Relaxed structures from a DFT study of a Si vacancy near the interface of SiO2 on Si(001) (model 3)

They can include metastable forms and reference structures, such as a clean host or a free molecule. Learned potentials proposed many of the starting structures, and made any amorphous part.

A periodic cell (H12O138Si265, charge -2), relaxed in HSE06:
415
Lattice="10.8886 10.8886 0 -10.8886 10.8886 0 0.5359 0.1607 30.0152" pbc="T T T"
O -8.071 8.114 0.211
O 2.808 8.19 0.181
O -2.675 13.605 0.187
O -2.561 2.692 0.284
Si 1.654 7.101 0.64
Si -6.961 9.261 0.64
Si 3.911 9.325 0.672
Si -9.586 12.153 0.742
H 1.388 13.45 0.699
Si -6.482 14.981 0.665
Si 4.301 14.963 0.682
Si 1.684 17.898 0.716
Si -3.386 7.393 0.784
Si -1.703 9.141 0.773
Si -3.675 12.419 0.751
Si 7.253 12.438 0.803
Si -3.404 18.231 0.819
Si -1.728 19.969 0.776
Si -1.442 3.759 0.86
Si -1.495 14.404 1.067
Si 0.97 12.11 1.163
Si 2.837 5.417 1.871
Si -2.546 5.518 1.986
Si -5.259 8.232 1.955
Si 0.117 8.224 2.014
Si 5.59 8.207 1.961
Si -8.045 10.892 1.987
Si 2.805 10.913 2.044
Si 2.793 16.236 1.998
Si -2.518 16.363 2.011
Si 0.1 19.07 2.005
Si 8.316 10.83 2.119
Si -2.464 10.94 2.072
Si 5.646 13.629 2.057
Si -5.197 13.651 2.08
Si 0.066 2.606 2.197
Si -0.821 12.586 2.767
Si 1.338 14.799 3.249
Si 1.509 4.084 3.332
Si -6.628 6.767 3.268
Si 4.239 6.766 3.28
Si -6.643 12.265 3.332
Si -3.917 4.158 3.381
Si -1.154 6.795 3.389
Si -9.418 9.552 3.364
Si -3.953 9.635 3.364
Si 1.481 9.556 3.423
Si 6.856 9.558 3.43
Si 4.216 12.272 3.373
Si -3.886 15.06 3.421
Si -1.145 17.647 3.419
Si 9.646 12.149 3.533
Si -2.371 13.62 4.523
Si -7.988 8.162 4.644
Si 0.109 11.065 4.578
Si -2.592 2.742 4.75
Si 0.185 5.436 4.742
Si -5.295 5.49 4.731
Si 2.875 8.139 4.666
Si -2.568 8.215 4.677
Si -5.281 10.955 4.745
Si -8.009 13.623 4.697
Si 2.843 13.685 4.68
Si 0.256 16.291 4.721
Si -5.315 16.361 4.725
Si -2.582 19.047 4.699
Si -10.723 10.844 4.826
Si 5.549 10.934 4.777
Si -6.655 9.544 6.036
Si -1.185 9.63 5.977
Si -3.815 12.335 5.971
Si 1.514 12.268 6.028
Si -1.175 14.973 6.037
Si -1.194 4.079 6.085
Si 1.544 6.811 6.075
Si -3.913 6.854 6.061
Si 4.196 9.52 6.07
Si -9.364 12.267 6.09
Si 6.934 12.285 6.112
Si -6.651 14.986 6.07
Si 4.236 14.993 6.059
Si -3.94 17.712 6.083
Si 1.556 17.709 6.053
Si -1.238 20.384 6.115
Si -2.56 5.465 7.412
Si 2.887 5.454 7.448
Si -5.294 8.202 7.42
Si 0.146 8.219 7.354
Si 5.582 8.191 7.434
Si -8.003 10.895 7.421
Si -2.557 10.927 7.388
Si 2.844 10.909 7.406
Si 8.311 10.907 7.449
Si -5.226 13.635 7.368
Si 0.166 13.616 7.415
Si 5.587 13.657 7.444
Si -2.548 16.324 7.394
Si 2.898 16.36 7.436
Si 0.171 19.04 7.424
Si 0.157 2.723 7.455
Si -1.184 6.836 8.735
Si -6.617 12.283 8.721
Si 1.527 4.088 8.794
Si 4.241 6.826 8.812
Si 1.494 9.541 8.763
Si -3.932 9.58 8.758
Si 6.932 9.557 8.798
Si -1.205 12.268 8.785
Si 4.217 12.273 8.752
Si 9.675 12.258 8.82
Si -3.909 14.991 8.774
Si 1.526 14.976 8.77
Si 6.974 15 8.79
Si -1.193 17.677 8.764
Si 4.251 17.724 8.802
Si 1.507 20.427 8.776
Si 0.159 5.46 10.118
Si -2.573 8.174 10.08
Si 2.852 8.199 10.147
Si -5.305 10.946 10.118
Si 0.148 10.891 10.141
Si 5.562 10.947 10.133
Si -7.969 13.619 10.124
Si 2.891 13.627 10.138
Si -5.262 16.344 10.144
Si 0.164 16.321 10.129
Si -2.572 19.045 10.094
Si -2.572 13.627 10.16
Si 8.311 13.637 10.175
Si 5.623 16.358 10.153
Si 2.867 19.085 10.154
Si 0.16 21.774 10.155
Si -1.189 4.116 11.507
Si -3.899 6.835 11.495
Si 1.52 6.788 11.495
Si -1.24 9.51 11.459
Si -6.671 9.606 11.484
Si 4.203 9.599 11.491
Si -9.333 12.254 11.476
Si -3.985 12.299 11.519
Si 1.537 12.25 11.481
Si 6.895 12.299 11.524
Si -6.617 14.984 11.503
Si -1.193 14.987 11.511
Si 4.265 14.985 11.502
Si -3.904 17.709 11.501
Si 1.522 17.671 11.492
Si -1.239 20.392 11.463
Si 0.198 2.725 12.81
Si 0.088 8.106 12.808
Si -5.291 8.234 12.78
Si 5.592 8.228 12.78
Si -2.651 10.848 12.782
Si 8.238 10.849 12.78
Si 0.187 13.602 12.823
Si 0.092 18.989 12.807
Si -2.549 5.469 12.887
Si 2.933 5.456 12.86
Si -8.013 10.935 12.915
Si 2.864 10.934 12.918
Si -2.549 16.348 12.889
Si 2.929 16.343 12.862
Si -5.308 13.671 12.961
Si 5.573 13.673 12.963
Si -1.264 12.208 14.035
Si 9.628 12.218 14.023
Si 1.451 9.451 14.107
Si 1.454 20.342 14.097
Si 1.583 4.06 14.188
Si 4.298 6.899 14.176
Si -3.989 9.533 14.223
Si 6.899 9.529 14.219
Si 1.577 14.944 14.191
Si 4.296 17.79 14.168
Si -1.216 6.806 14.298
Si -3.904 15.058 14.312
Si 6.983 15.062 14.305
Si -1.213 17.689 14.297
Si -6.674 12.307 14.355
Si 4.209 12.304 14.356
Si 0.006 10.758 15.366
Si 10.898 10.766 15.352
Si 0.233 5.399 15.539
Si 2.832 8.181 15.499
Si -2.493 13.566 15.488
Si 8.394 13.57 15.481
Si 0.23 16.282 15.546
Si 2.829 19.071 15.49
Si -5.115 5.768 15.623
Si 5.78 5.769 15.631
Si -2.635 8.19 15.623
Si 8.258 8.189 15.617
Si -5.292 10.907 15.649
Si 5.595 10.902 15.646
Si 3.049 2.98 15.733
Si 3.042 13.863 15.734
O 1.062 0.881 16.106
O 1.059 11.765 16.116
Si -0.772 3.665 16.727
Si -0.772 14.548 16.738
Si 4.226 4.639 16.838
Si 4.22 15.525 16.829
Si 1.796 17.456 16.85
Si 1.796 6.564 16.853
Si -6.869 9.632 16.861
Si 4.029 9.626 16.873
Si -1.49 9.757 16.869
Si 9.402 9.762 16.855
Si -3.607 12.051 16.886
Si 7.278 12.051 16.879
Si 0.82 2.032 17.217
O 2.336 2.622 17.224
Si -3.98 7.129 17.249
Si 0.82 12.913 17.231
O 2.335 13.506 17.229
Si 6.925 7.13 17.254
O 3.021 5.618 17.395
O -2.531 10.918 17.402
O 8.36 10.922 17.39
O 3.02 16.507 17.389
H -7.778 10.565 17.581
H 3.12 10.561 17.591
H -1.187 4.065 18.083
O -5.861 14.913 18.116
O 5.02 14.906 18.107
H -1.195 14.951 18.092
O 1.056 7.194 18.161
O -0.897 8.991 18.195
O -4.119 12.912 18.178
O 6.758 12.901 18.175
O 1.065 18.094 18.159
O -0.891 19.887 18.181
Si -5.521 8.529 18.374
Si 5.394 8.534 18.383
O 0.293 1.282 18.55
O 0.304 12.155 18.565
O -3.336 4.452 18.897
Si -0.275 7.678 18.921
Si -4.574 14.302 18.861
Si 6.306 14.296 18.852
O -3.333 15.354 18.926
Si -0.266 18.582 18.916
O -1.343 6.449 18.958
O -1.328 17.348 18.962
Si -2.913 6.016 19.134
O -4.917 9.81 19.231
O 5.997 9.821 19.231
Si -2.897 16.916 19.153
O -6.13 7.517 19.529
O 4.816 7.518 19.551
Si 0.022 1.276 20.135
Si 0.016 12.134 20.147
O 0.169 8.132 20.408
O -5.058 13.989 20.354
O 5.824 14.005 20.351
O 0.175 19.053 20.398
O -1.573 12.068 20.51
O 9.328 12.1 20.519
O 0.656 2.635 20.697
O -3.178 6.28 20.732
Si -5.256 10.393 20.707
Si 5.659 10.411 20.705
O -10.193 10.807 20.723
O 0.679 10.773 20.738
O -6.245 11.667 20.738
O 4.659 11.675 20.726
O 0.649 13.487 20.725
O -3.14 17.191 20.755
O -7.641 13.847 20.996
O 3.24 13.84 21.005
Si -6.329 7.66 21.135
Si 4.609 7.676 21.155
Si -6.184 13.217 21.206
Si 4.705 13.222 21.205
O -3.87 10.886 21.346
O 7.041 10.912 21.347
O 1.609 4.978 21.43
Si 0.025 9.427 21.363
Si 0.049 20.348 21.354
O 3.089 7.255 21.498
O -5.988 9.198 21.53
O 4.937 9.219 21.539
O 1.581 15.838 21.452
O 3.046 18.118 21.495
Si 1.79 3.358 21.579
O -1.562 9.684 21.578
O 9.355 9.721 21.596
Si -2.311 11.116 21.607
Si 8.596 11.149 21.62
Si 1.781 14.22 21.6
O -5.361 6.696 21.985
O 5.582 6.732 22.026
Si -3.881 6.093 22.187
Si -3.836 16.985 22.213
Si 2.361 6.084 22.341
Si 2.323 16.957 22.355
O -3.93 15.419 22.634
O -3.959 4.544 22.667
O -5.691 13.386 22.738
O 5.198 13.383 22.737
O 0.732 9.157 22.777
O 0.785 20.078 22.753
O 1.546 2.822 23.077
O 3.491 5.243 23.133
O -2.155 11.778 23.06
O 8.743 11.816 23.072
O 1.555 13.677 23.097
O 3.438 16.127 23.177
O 1.381 6.726 23.441
O -3.149 6.923 23.369
O 1.325 17.618 23.428
O -3.095 17.753 23.434
Si -4.703 14.351 23.586
Si 6.159 14.353 23.608
H 1.977 3.237 23.829
H 1.931 14.123 23.86
Si 0.677 19.001 23.949
Si 0.659 8.071 23.968
O -0.856 7.692 24.293
O -0.853 18.713 24.29
O -3.693 13.405 24.408
O 7.178 13.413 24.43
Si -2.825 12.045 24.498
Si 8.075 12.071 24.514
Si 3.92 5.087 24.673
Si -2.307 7.192 24.728
O -5.568 15.185 24.668
O 5.266 15.156 24.69
Si 3.873 15.963 24.716
Si -2.245 18.1 24.775
O -3.753 10.769 24.912
O 7.181 10.774 24.934
O 1.413 19.575 25.243
O 2.728 4.192 25.319
O 4.069 6.537 25.343
O 1.345 8.668 25.278
O 2.672 15.111 25.397
O 4.047 17.415 25.375
O -1.609 12.273 25.526
O 9.294 12.326 25.538
O -2.191 5.808 25.569
O -1.987 16.757 25.649
O -2.945 8.362 25.655
O 7.953 8.353 25.7
O -5.467 8.77 25.747
O 5.444 8.793 25.742
H 2.902 10.577 25.814
Si -4.038 9.529 25.929
H -8.008 10.613 25.943
Si 6.875 9.539 25.951
O 0.716 13.524 26.127
O 0.724 2.697 26.164
Si 4.539 7.633 26.441
Si 2.173 9.46 26.424
Si -6.366 7.618 26.47
Si -8.73 9.446 26.461
Si 1.993 3.581 26.627
Si -0.767 13.075 26.642
Si -0.756 2.226 26.665
Si 1.974 14.381 26.668
O -1.559 3.595 27.012
Si -1.965 5.169 27.044
O 3.235 8.377 27.036
O -1.569 14.444 26.974
O -7.666 8.367 27.074
Si -1.902 16.025 27.1
O 3.077 13.409 27.324
O -4.015 10.173 27.415
O 6.898 10.19 27.436
O -7.832 13.528 27.381
O -5.645 15.015 27.435
O 1.171 10.031 27.547
O 5.205 15 27.473
O 1.567 4.819 27.557
O -5.528 6.791 27.586
O 5.368 6.805 27.562
O 1.076 20.835 27.551
O -5.611 12.296 27.744
O 1.532 15.486 27.738
O -3.352 5.305 27.848
O -0.77 6.013 27.768
O 5.344 12.331 27.837
O -3.338 16.212 27.792
O -0.563 12.045 27.866
O 10.343 12.055 27.874
Si -6.368 13.691 28.045
O -0.752 16.722 28.009
Si 4.478 13.67 28.082
Si -4.902 16.299 28.118
Si 5.957 16.278 28.153
Si -4.815 11.087 28.494
Si 6.142 11.106 28.543
Si 0.547 5.525 28.593
Si 0.231 10.826 28.603
Si 11.021 10.755 28.591
Si 0.557 16.19 28.823
O 9.93 9.731 29.211
O -0.813 9.753 29.228
O 1.364 6.704 29.329
O -5.855 10.129 29.281
O 5.105 10.163 29.342
H -3.149 7.278 29.374
O 1.396 17.422 29.447
H -3.164 18.16 29.4
O -3.776 11.795 29.482
O 7.231 11.788 29.511
O 0.032 4.411 29.629
O -6.487 13.989 29.627
O 4.217 14.001 29.642
O -5.133 16.215 29.718
O 5.705 16.174 29.747
H 2.376 2.375 29.784
O 1.11 11.431 29.795
O -9.916 11.236 29.874
O 0.108 15.11 29.928
